Relaxed surfaces of CsIr2Ge2 (I4/mmm)

Miller indices refer to the conventional cell with roughly a = 4.1 Å, c = 14.2 Å. A slab's termination, or an adsorbate's site, needn't be the most stable one. Unless it was free, the lattice is the bulk crystal's, which may come from another functional.

A (112) slab (6 Cs, 12 Ge and 12 Ir atoms), relaxed in r2SCAN:
30
Lattice="5.8342 0 0 0 7.9086 0 0 0 31.6957" pbc="T T F"
Ge 0 3.983 8.092
Cs 2.917 6.911 8.546
Ir 1.646 2.797 9.245
Ir 4.189 2.797 9.245
Ge 0 1.047 9.882
Ge 2.917 3.64 11.177
Cs 0 5.727 11.726
Ir 1.446 1.742 11.773
Ir 4.389 1.742 11.773
Ge 2.917 0.015 12.635
Ge 0 2.447 13.606
Ir 1.464 0.7 14.476
Ir 4.371 0.7 14.476
Cs 2.917 4.707 14.572
Ge 0 6.894 15.392
Ge 2.917 1.391 16.304
Cs 0 3.579 17.124
Ir 1.453 7.585 17.22
Ir 4.381 7.585 17.22
Ge 2.917 5.838 18.09
Ge 0 0.361 19.061
Ir 1.472 6.544 19.922
Ir 4.363 6.544 19.922
Cs 2.917 2.559 19.97
Ge 0 4.645 20.519
Ge 2.917 7.239 21.813
Ir 1.272 5.488 22.45
Ir 4.563 5.488 22.45
Cs 0 1.375 23.15
Ge 2.917 4.302 23.604

A (213) slab (7 Cs, 14 Ge and 14 Ir atoms), relaxed in r2SCAN:
35
Lattice="7.9086 0 0 1.076 9.1617 0 0 0 27.6031" pbc="T T F"
Cs 6.971 2.148 8.253
Ir 2.448 1.034 8.492
Ge 2.859 7.952 8.513
Ge 4.35 5.008 8.566
Ir 2.823 3.369 9.221
Ir 2.846 6.15 9.989
Cs 6.857 7.57 10.028
Ge 0.998 4.524 10.337
Ge 3.667 1.478 10.557
Ir 2.905 8.961 10.797
Ir 1.774 2.583 11.7
Ge 7.95 0.902 12.039
Cs 5.749 3.982 12.088
Ge 3.583 7.036 12.145
Ir 1.809 5.363 12.499
Ir 1.812 8.149 13.377
Ge 7.957 6.498 13.739
Cs 4.681 0.379 13.802
Ge 2.48 3.422 13.864
Ir 0.717 1.771 14.226
Ir 0.719 4.557 15.104
Ge 6.854 2.884 15.458
Cs 4.689 5.938 15.515
Ge 2.487 9.018 15.564
Ir 8.663 7.337 15.903
Ir 7.532 0.958 16.806
Ge 6.77 8.442 17.046
Ge 1.53 5.395 17.266
Cs 3.58 2.35 17.575
Ir 7.592 3.77 17.614
Ir 7.615 6.551 18.382
Ge 6.088 4.912 19.038
Ge 7.578 1.968 19.09
Ir 7.989 8.886 19.111
Cs 3.467 7.772 19.351

A (101) slab (4 Cs, 8 Ge and 8 Ir atoms), relaxed in r2SCAN:
20
Lattice="4.1254 0 0 -2.0627 7.6348 0 0 0 30.9797" pbc="T T F"
Ge 2.063 2.02 8.206
Ir 0 3.055 8.75
Cs 2.063 6.539 9.161
Ir 2.063 2.516 10.594
Ge 0 3.788 11.017
Ge 2.063 0.605 12.112
Ir 0 1.85 12.5
Cs 2.063 5.456 13.564
Ir 2.063 1.287 14.467
Ge 0 2.524 14.828
Ge 0 7.173 16.152
Ir 0 0.776 16.513
Cs 2.063 4.241 17.415
Ir 2.063 0.212 18.48
Ge 0 1.457 18.868
Ge 0 5.909 19.963
Ir 2.063 7.181 20.385
Cs 2.063 3.158 21.818
Ir 0 6.642 22.229
Ge 0 0.042 22.774

A (113) slab (18 Cs, 36 Ge and 36 Ir atoms), relaxed in r2SCAN:
90
Lattice="11.6684 0 0 2.9171 17.1093 0 0 0 27.6598" pbc="T T F"
Cs 11.668 1.33 7.198
Ge 2.929 5.306 8.095
Ge 8.739 5.308 8.098
Cs 5.833 8.048 8.975
Cs 11.669 8.048 8.978
Ir 1.274 4.004 9.109
Ir 4.564 3.957 9.061
Ir 7.105 3.957 9.061
Ir 10.394 4.004 9.109
Ge 8.751 12.9 9.213
Ge 2.917 13.017 9.298
Ge 8.743 2.15 9.4
Ge 2.925 2.15 9.4
Ir 10.41 11.626 10.249
Ir 4.556 11.647 10.252
Ir 7.092 11.626 10.25
Ir 12.946 11.647 10.251
Cs 5.895 15.619 10.379
Cs 11.607 15.618 10.378
Ge 2.917 9.824 10.609
Ge 8.751 9.814 10.614
Ge 5.834 4.443 11.11
Ge 11.669 4.403 11.191
Ir 1.469 2.436 11.369
Ir 10.199 2.436 11.369
Ir 4.367 2.469 11.375
Ir 7.302 2.47 11.375
Cs 2.916 6.365 11.818
Cs 8.752 6.36 11.821
Ge 11.668 0.549 11.856
Ge 5.834 0.598 11.881
Ge 5.829 12.16 12.304
Ge 11.674 12.157 12.303
Ir 4.354 10.206 12.591
Ir 7.313 10.209 12.588
Ir 10.19 10.206 12.588
Ir 13.149 10.203 12.591
Cs 2.917 14.142 13.02
Cs 8.752 14.136 12.971
Ge 5.835 8.359 13.133
Ge 11.667 8.357 13.137
Ge 2.907 2.76 13.297
Ge 8.761 2.761 13.298
Ir 1.431 0.904 13.82
Ir 4.403 0.936 13.84
Ir 7.266 0.936 13.84
Ir 10.237 0.904 13.82
Ge 5.844 16.189 14.363
Ge 11.658 16.189 14.362
Ge 2.916 10.591 14.526
Ge 8.752 10.593 14.523
Cs 5.835 4.808 14.64
Cs 11.668 4.814 14.689
Ir 4.398 8.744 15.069
Ir 7.271 8.747 15.069
Ir 10.23 8.743 15.072
Ir 13.107 8.741 15.072
Ge 2.923 6.79 15.356
Ge 8.746 6.793 15.356
Ge 11.668 1.243 15.779
Ge 5.834 1.291 15.804
Cs 5.835 12.585 15.842
Cs 11.668 12.59 15.839
Ir 4.385 16.48 16.285
Ir 7.282 16.514 16.291
Ir 10.22 16.513 16.29
Ir 13.118 16.48 16.285
Ge 2.917 14.507 16.55
Ge 8.751 14.546 16.469
Ge 11.669 9.136 17.046
Ge 5.834 9.125 17.051
Cs 2.856 3.331 17.281
Cs 8.812 3.332 17.282
Ir 1.659 7.323 17.409
Ir 4.196 7.303 17.407
Ir 7.474 7.303 17.409
Ir 10.009 7.323 17.41
Ge 5.826 16.799 18.26
Ge 11.677 16.8 18.26
Ge 5.835 5.933 18.362
Ge 11.668 6.05 18.447
Ir 7.477 14.946 18.551
Ir 10.026 14.946 18.551
Ir 4.188 14.992 18.599
Ir 13.315 14.993 18.598
Cs 2.918 10.901 18.684
Cs 8.751 10.902 18.682
Ge 5.822 13.643 19.565
Ge 11.68 13.641 19.562
Cs 5.834 0.51 20.462

A (314) slab (9 Cs, 18 Ge and 18 Ir atoms), relaxed in r2SCAN:
45
Lattice="7.9086 0 0 2.152 12.8669 0 0 0 27.4448" pbc="T T F"
Ge 3.796 11.331 8.199
Cs 7.096 1.724 8.465
Ir 2.676 0.542 8.553
Ge 4.371 4.457 9.214
Ge 2.746 7.391 9.538
Ir 2.82 2.773 9.615
Cs 7.778 10.668 9.647
Ir 3.254 9.635 9.681
Ir 3.968 12.046 10.65
Ge 3.726 0.79 10.744
Ir 2.874 5.43 10.767
Ge 1.013 3.794 10.895
Cs 6.821 6.821 10.912
Ge 4.643 9.896 11.687
Ir 2.946 8.079 11.92
Ir 1.823 1.722 12.027
Ge 0.048 0.041 12.078
Cs 5.762 3.01 12.606
Ge 3.622 5.995 13.034
Ir 1.824 4.333 13.141
Ge 8.995 9.045 13.146
Ir 2.843 10.771 13.066
Cs 6.833 12.084 13.722
Ge 2.518 2.256 14.298
Ir 1.781 6.968 14.304
Ir 0.762 0.531 14.379
Ge 7.891 5.307 14.41
Cs 5.751 8.292 14.839
Ir 1.782 9.579 15.417
Ge 3.556 11.26 15.367
Ir 0.658 3.222 15.525
Ge 6.87 1.405 15.758
Cs 4.693 4.481 16.533
Ge 2.591 7.507 16.55
Ir 8.639 5.871 16.678
Ge 7.787 10.512 16.701
Ir 9.697 12.122 16.795
Cs 3.735 0.633 17.797
Ir 0.35 1.667 17.763
Ir 8.693 8.529 17.83
Ge 0.858 3.911 17.907
Ge 7.142 6.844 18.231
Ir 8.837 10.759 18.892
Cs 4.417 9.577 18.98
Ge 9.869 12.837 19.246

A (323) slab (10 Cs, 20 Ge and 20 Ir atoms), relaxed in r2SCAN:
50
Lattice="9.8277 0 0 -0.3032 11.4249 0 0 0 26.965" pbc="T T F"
Cs 0.208 0 8.204
Ge 9.499 3.791 8.557
Ge -0.183 7.557 8.59
Ir 4.211 10.677 8.593
Cs 3.562 4.718 8.983
Ir 5.857 1.302 9.154
Ge 3.028 8.731 9.214
Ir 7.426 3.24 9.489
Ge 3.445 1.105 9.696
Ir 9.242 5.683 9.96
Ir 1.183 7.964 10.475
Cs 6.823 9.11 10.502
Ge 6.91 5.347 10.665
Ir 2.88 10.383 11.008
Ge 7.389 1.317 11.056
Ir 4.956 1.142 11.649
Ge 0.609 9.948 11.813
Cs 0.877 2.293 11.867
Ge 0.87 5.956 11.901
Ir 6.666 3.391 12.154
Ir 8.362 5.638 12.665
Cs 4.283 6.897 12.733
Ge 4.319 3.141 12.861
Ge 4.334 10.564 12.999
Ir 0.257 7.954 13.198
Ir 2.037 10.243 13.767
Ge 7.788 7.633 13.966
Ge 8.106 3.631 14.104
Cs 7.839 11.3 14.232
Ir 4.063 1.134 14.3
Ir 5.759 3.381 14.811
Ge 1.727 0.816 15.064
Cs 1.72 4.479 15.098
Ge 1.685 8.249 15.152
Ir 7.47 5.63 15.316
Ge 5.036 5.456 15.909
Ir 9.242 7.815 15.957
Ge 5.515 1.426 16.3
Cs 5.299 9.087 16.463
Ir 1.112 10.233 16.49
Ir 3.183 1.089 17.005
Ge 8.98 5.667 17.269
Ir 4.999 3.532 17.476
Ir 6.568 5.47 17.811
Ge 9.094 9.466 17.751
Cs 8.863 2.054 17.982
Ge 2.926 2.981 18.408
Ir 7.911 7.52 18.372
Ge 2.478 10.64 18.375
Cs 2.39 6.772 18.761

A (215) slab (14 Cs, 28 Ge and 28 Ir atoms), relaxed in r2SCAN:
70
Lattice="9.8277 0 0 -1.169 16.2913 0 0 0 27.3194" pbc="T T F"
Cs 9.262 0.071 7.94
Ge 8.245 3.905 8.716
Ir 6.736 2.109 8.817
Ge 2.897 11.758 8.935
Ge 7.959 7.1 9.118
Ir 2.158 9.522 9.191
Ge 2.492 15.267 9.193
Cs 2.682 2.763 9.484
Cs 6.588 10.688 9.452
Ir 0.257 8.004 9.623
Ir 4.562 16.267 9.588
Ir 9.29 5.438 10.145
Ge 1.827 6.266 10.207
Ge 6.024 14.401 10.202
Ir 3.698 13.528 10.267
Ir 8.334 2.806 10.928
Ge 0.544 10.002 11.041
Ge 6.024 1.896 11.127
Cs 5.248 5.583 11.132
Ir 2.853 10.935 11.246
Cs -0.314 13.637 11.197
Ge 0.012 1.017 11.646
Ir 7.568 0.077 11.702
Ir 2.133 8.272 11.722
Ge 4.423 9.164 11.959
Ge 8.699 4.728 12.423
Ir 1.157 5.653 12.483
Ir 5.458 13.798 12.506
Ge 3.161 12.963 12.599
Cs 3.434 0.218 12.833
Cs 7.796 8.296 12.849
Ir 0.343 2.944 13.146
Ge 2.583 3.877 13.331
Ge 6.888 11.986 13.333
Ir 4.583 11.154 13.4
Ir 9.27 0.287 13.919
Ge 1.443 7.564 13.988
Ge 5.797 15.746 13.987
Ir 3.683 8.496 14.173
Cs 6.058 3.145 14.471
Cs 0.592 11.223 14.486
Ge -0.304 14.769 14.721
Ir 2.87 5.787 14.837
Ir 7.227 13.934 14.814
Ge 5.155 6.713 14.896
Ge 9.431 2.277 15.36
Ir 1.893 3.169 15.598
Ir 6.286 11.363 15.617
Ge 4.014 10.424 15.673
Ir 1.173 0.506 16.073
Cs 3.171 14.095 16.122
Cs 8.606 5.857 16.188
Ge 7.829 9.545 16.192
Ge 3.482 1.439 16.278
Ir 5.52 8.635 16.391
Ge 2.199 5.175 17.112
Ge 6.661 13.331 17.117
Ir -0.841 14.204 17.052
Ir 4.564 6.003 17.174
Ir 3.769 3.437 17.696
Ir 8.123 11.465 17.731
Cs 1.344 8.678 17.835
Cs 7.266 0.753 17.868
Ir 1.868 1.918 18.128
Ge 0.365 12.465 18.126
Ge 5.895 4.341 18.202
Ge -0.04 15.974 18.384
Ir 7.118 9.332 18.502
Ge 5.609 7.536 18.603
Cs 4.591 11.369 19.379
